Relaxed point defects in Nb2CrB2 (P4/mbm)

Each is one defect in a periodic cell, named by the atoms that it adds and removes. Nearby atoms may have rearranged, and its site needn't be the most stable one. Unless it was free, the lattice is the bulk crystal's, which may come from another functional.

One interstitial O atom (B8Cr4Nb8O, net moment 2.3 μB), relaxed in r2SCAN with the lattice free:
21
Lattice="0 0 -6.6038 -5.9537 0 9.9057 0 5.9537 -9.9056" pbc="T T T"
Nb -1.9 4.907 -9.907
B -3.6 5.301 -8.286
B -0.666 3.621 -8.225
Nb -1.06 1.921 -6.605
Nb -1.928 4.876 -6.605
Cr -2.973 2.994 -4.954
B -0.666 3.621 -4.984
B -3.6 5.301 -4.924
Nb -1.091 1.949 -3.303
Nb -4.855 4.039 -3.303
B -2.346 0.687 -1.682
Cr -2.973 2.994 -1.652
B -5.28 2.367 -1.622
Nb -4.018 1.112 -0.001
Nb -4.886 4.066 -0.001
B -5.28 2.367 1.62
B -2.346 0.687 1.68
O -5.95 0.017 3.301
Nb -4.046 1.081 3.301
Cr -5.95 0.017 5.201
Cr -5.95 0.017 8.004
